Relaxed structures: P21/m ZrTe3(10-1) on Fd-3m ZnAl2O4(110)

2 cells of ZrTe3(10-1) on 2 of ZnAl2O4(110), with [010] along [001]; the film is strained by +2.7% and +1.5% in the plane and −0.5% along its normal. The learned potential PET-MAD placed the film on the substrate, for up to three pairs of terminations. DFT then relaxed up to 6 Å on each side of the interface, with the rest of the substrate held and the rest of the film rigid, and the same atoms of each slab alone.

The interface (56 Al, 112 O, 36 Te, 28 Zn and 12 Zr atoms), relaxed in r2SCAN+rVV10:
244
Lattice="0 8.0611 0 -11.4001 0 0 0 0 50.4" pbc="T T F"
O -8.534 4.608 7.348
O -2.834 4.608 7.348
O -8.549 1.198 7.832
O -2.849 1.198 7.832
Al -8.547 3.015 7.879
Al -2.847 3.015 7.879
Zn -8.548 5.989 8.657
Zn -2.848 5.989 8.657
O -9.874 2.832 9.105
O -7.227 2.827 9.113
O -4.174 2.832 9.105
O -1.527 2.827 9.113
O -10.03 7.19 9.102
O -7.068 7.191 9.105
O -4.33 7.19 9.102
O -1.368 7.191 9.105
Al -9.834 0.882 9.173
Al -7.265 0.881 9.178
Al -4.134 0.882 9.173
Al -1.565 0.881 9.178
Zn -5.703 3.913 9.237
Zn -0.003 3.913 9.237
O -11.398 0.923 10.164
O -5.698 0.923 10.164
Al -11.399 7.003 10.306
Al -5.699 7.003 10.306
O -8.552 1.16 10.454
O -2.852 1.16 10.454
Al -8.552 3.041 10.573
Al -2.852 3.041 10.573
O -8.55 4.896 10.61
O -2.85 4.896 10.61
O -5.7 5.151 10.612
O 0 5.151 10.612
Zn -5.7 1.968 11.876
Zn 0 1.968 11.876
O -9.841 3.135 11.917
O -7.261 3.135 11.918
O -4.141 3.135 11.917
O -1.56 3.135 11.918
Al -9.962 5.068 11.885
Al -7.139 5.068 11.884
Al -4.261 5.068 11.885
Al -1.439 5.068 11.884
O -10.157 6.94 11.889
O -6.944 6.94 11.89
O -4.457 6.94 11.889
O -1.244 6.94 11.89
Zn -8.55 7.971 11.956
Zn -2.85 7.971 11.956
O -8.55 4.924 13.154
O -2.85 4.924 13.154
O -5.7 5.153 13.154
O 0 5.153 13.154
Al -8.55 3.023 13.316
Al -2.85 3.023 13.316
Al -5.7 7.053 13.316
Al 0 7.053 13.316
O -5.7 0.893 13.478
O 0 0.893 13.478
O -8.55 1.122 13.478
O -2.85 1.122 13.478
Al -9.975 1.008 14.741
Al -7.125 1.008 14.741
Al -4.275 1.008 14.741
Al -1.425 1.008 14.741
O -9.813 2.908 14.741
O -7.287 2.908 14.741
O -4.113 2.908 14.741
O -1.587 2.908 14.741
Zn -5.7 4.03 14.741
Zn 0 4.03 14.741
Zn -8.55 6.046 14.741
Zn -2.85 6.046 14.741
O -10.137 7.168 14.741
O -6.963 7.168 14.741
O -4.437 7.168 14.741
O -1.263 7.168 14.741
O -5.7 0.893 16.005
O 0 0.893 16.005
O -8.55 1.122 16.005
O -2.85 1.122 16.005
Al -8.55 3.023 16.166
Al -2.85 3.023 16.166
Al -5.7 7.053 16.166
Al 0 7.053 16.166
O -8.55 4.924 16.328
O -2.85 4.924 16.328
O -5.7 5.153 16.328
O 0 5.153 16.328
Zn -8.55 0 17.591
Zn -2.85 0 17.591
Zn -5.7 2.015 17.591
Zn 0 2.015 17.591
O -9.813 3.137 17.591
O -7.287 3.137 17.591
O -4.113 3.137 17.591
O -1.587 3.137 17.591
Al -9.975 5.038 17.591
Al -7.125 5.038 17.591
Al -4.275 5.038 17.591
Al -1.425 5.038 17.591
O -10.137 6.939 17.591
O -6.963 6.939 17.591
O -4.437 6.939 17.591
O -1.263 6.939 17.591
O -8.55 4.924 18.855
O -2.85 4.924 18.855
O -5.7 5.153 18.855
O 0 5.153 18.855
Al -8.55 3.023 19.016
Al -2.85 3.023 19.016
Al -5.7 7.053 19.016
Al 0 7.053 19.016
O -5.7 0.893 19.178
O 0 0.893 19.178
O -8.55 1.122 19.178
O -2.85 1.122 19.178
Al -9.975 1.008 20.441
Al -7.125 1.008 20.441
Al -4.275 1.008 20.441
Al -1.425 1.008 20.441
O -9.813 2.908 20.441
O -7.287 2.908 20.441
O -4.113 2.908 20.441
O -1.587 2.908 20.441
Zn -5.7 4.03 20.441
Zn 0 4.03 20.441
Zn -8.55 6.046 20.441
Zn -2.85 6.046 20.441
O -10.137 7.168 20.441
O -6.963 7.168 20.441
O -4.437 7.168 20.441
O -1.263 7.168 20.441
O -5.7 0.893 21.704
O 0 0.893 21.704
O -8.55 1.122 21.704
O -2.85 1.122 21.704
Al -8.55 3.023 21.866
Al -2.85 3.023 21.866
Al -5.7 7.053 21.866
Al 0 7.053 21.866
O -8.55 4.924 22.028
O -2.85 4.924 22.028
O -5.7 5.153 22.028
O 0 5.153 22.028
O -1.576 3.144 23.215
Zn -8.552 7.995 23.248
Zn -2.848 7.954 23.198
Zn -11.395 2.031 23.274
Zn -5.708 1.964 23.324
O -9.815 3.145 23.263
O -7.266 3.139 23.313
O -4.15 3.142 23.283
Al -9.978 5.046 23.306
Al -1.415 5.05 23.296
Al -7.135 5.062 23.305
Al -4.267 5.061 23.29
O -10.138 6.92 23.272
O -6.938 6.947 23.329
O -4.469 6.938 23.319
O -1.242 6.923 23.265
O -2.854 4.909 24.547
Al -2.821 3.038 24.597
O -8.54 4.918 24.591
O -11.39 5.115 24.6
O -5.7 5.13 24.606
O -2.916 1.152 24.682
Al -8.592 3.054 24.675
O -8.523 1.168 24.78
Al -11.367 6.988 24.798
O -11.352 0.897 24.869
Al -5.688 6.999 24.902
O -5.696 0.987 25.117
Al -1.497 0.908 25.842
O -1.456 2.757 25.837
Zn -5.697 3.808 25.942
Al -9.9 0.923 25.977
Al -4.092 0.904 26.043
O -10.035 7.221 26.007
O -1.329 7.238 25.954
Al -7.285 0.898 26.084
O -9.897 2.867 26.054
O -7.045 7.199 26.135
O -4.318 7.198 26.114
O -7.305 2.854 26.216
O -4.054 2.919 26.198
Zn -0.102 4.127 26.32
Zn -8.595 6.021 26.327
Zn -2.772 6.04 26.263
O -2.683 1.185 27.254
Al -2.544 3.019 27.268
O -8.69 1.112 27.414
Al -8.695 2.992 27.444
O -1.9 4.672 27.358
O -8.894 4.718 27.76
Te -11.193 2.741 29.183
Te -11.203 6.866 29.259
Te -6.9 6.852 29.315
Te -6.701 2.743 29.515
Te -2.992 4.782 29.571
Te -3.16 0.66 29.709
Zr -9.134 4.963 29.845
Zr -9.084 0.75 29.865
Zr -1.904 2.73 31.581
Zr -1.859 6.767 31.585
Te -8.256 2.89 31.774
Te -7.973 6.913 31.835
Te -4.011 4.711 32.134
Te -3.901 0.693 32.302
Te -11.263 0.731 32.413
Te -11.285 4.747 32.433
Te -2.104 2.722 34.72
Te -2.104 6.753 34.72
Te -5.417 0.699 34.962
Te -9.394 2.743 35.029
Te -5.417 4.73 34.962
Te -9.394 6.773 35.029
Zr -0.09 0.715 35.614
Zr -0.09 4.746 35.614
Zr -4.41 2.726 36.931
Zr -4.41 6.757 36.931
Te -6.502 0.697 37.519
Te -6.502 4.728 37.519
Te -10.488 2.751 37.578
Te -10.488 6.782 37.578
Te -2.394 0.718 37.826
Te -2.394 4.748 37.826
Te -4.613 2.73 39.961
Te -4.613 6.761 39.961
Te -8.132 0.716 40.342
Te -8.132 4.746 40.342
Te -0.519 2.732 40.535
Te -0.519 6.763 40.535
Zr -2.665 0.716 40.969
Zr -2.665 4.747 40.969
Zr -6.753 2.727 42.052
Zr -6.753 6.757 42.052
Te -1.814 2.735 42.965
Te -1.814 6.765 42.965
Te -8.705 0.709 43.061
Te -4.906 0.709 43.091
Te -8.705 4.74 43.061
Te -4.906 4.739 43.091

The strained slab of P21/m ZrTe3(10-1) alone (36 Te and 12 Zr atoms), relaxed in r2SCAN+rVV10:
48
Lattice="0 8.0611 0 -11.4001 0 0 0 0 26.88" pbc="T T F"
Te -11.048 2.769 6.565
Te -7.214 2.768 6.643
Te -11.048 6.8 6.565
Te -7.215 6.798 6.642
Te -2.746 0.755 6.752
Te -2.746 4.786 6.752
Zr -9.227 0.753 7.62
Zr -9.227 4.783 7.62
Zr -1.872 2.771 8.756
Zr -1.872 6.801 8.757
Te -4.03 0.756 9.168
Te -4.029 4.787 9.168
Te -7.826 2.769 9.322
Te -7.825 6.8 9.321
Te -11.335 0.756 9.741
Te -11.335 4.787 9.741
Te -2.158 2.764 11.901
Te -2.158 6.794 11.901
Te -5.471 0.741 12.143
Te -5.471 4.771 12.143
Te -9.448 2.784 12.211
Te -9.448 6.815 12.211
Zr -0.144 0.757 12.795
Zr -0.144 4.787 12.795
Zr -4.464 2.768 14.112
Zr -4.464 6.798 14.112
Te -6.556 0.739 14.7
Te -6.556 4.769 14.7
Te -10.543 2.793 14.759
Te -10.543 6.823 14.759
Te -2.449 0.759 15.007
Te -2.449 4.79 15.007
Te -4.668 2.772 17.142
Te -4.668 6.802 17.142
Te -8.186 0.757 17.523
Te -8.186 4.788 17.523
Te -0.573 2.774 17.716
Te -0.573 6.804 17.716
Zr -2.72 0.758 18.15
Zr -2.72 4.788 18.15
Zr -6.807 2.768 19.234
Zr -6.807 6.799 19.234
Te -1.868 2.776 20.146
Te -1.868 6.807 20.146
Te -8.759 0.751 20.242
Te -8.759 4.781 20.242
Te -4.961 0.75 20.272
Te -4.961 4.781 20.272
